Relaxed structures from a DFT study of the gas-phase abstraction RhCl(PF3)2 + CH3 → Rh(PF3)2 + CH3Cl

They can include metastable forms and fragments. Learned potentials proposed many of the starting structures.

A free molecule (6 F, 2 P and 1 Rh atoms, doublet), relaxed in ωB97X-D3(BJ):
9
pbc="F F F"
Rh 0.525 -0.709 1.359
F 2.739 0.862 -0.432
P 1.556 -0.171 -0.44
F 0.697 0.52 -1.554
F 2.233 -1.254 -1.354
F -1.578 1.502 0.423
P -1.423 -0.012 0.795
F -2.055 -0.603 -0.511
F -2.694 -0.133 1.714

The reactants' complex (1 C, 1 Cl, 6 F, 3 H, 2 P and 1 Rh atoms, doublet), relaxed in ωB97X-D3(BJ):
14
pbc="F F F"
Rh 0.226 0.288 0.307
Cl 1.278 1.859 1.672
F 1.134 2.894 -1.528
P -0.12 2.129 -1.03
F -0.934 3.302 -0.424
F -0.873 1.997 -2.393
F 0.211 -2.525 -1.208
P -0.692 -1.334 -0.787
F -1.382 -1.07 -2.158
F -1.843 -2.11 -0.09
C 0.668 -1.191 1.694
H 0.192 -0.856 2.629
H 0.372 -2.233 1.498
H 1.761 -1.149 1.817
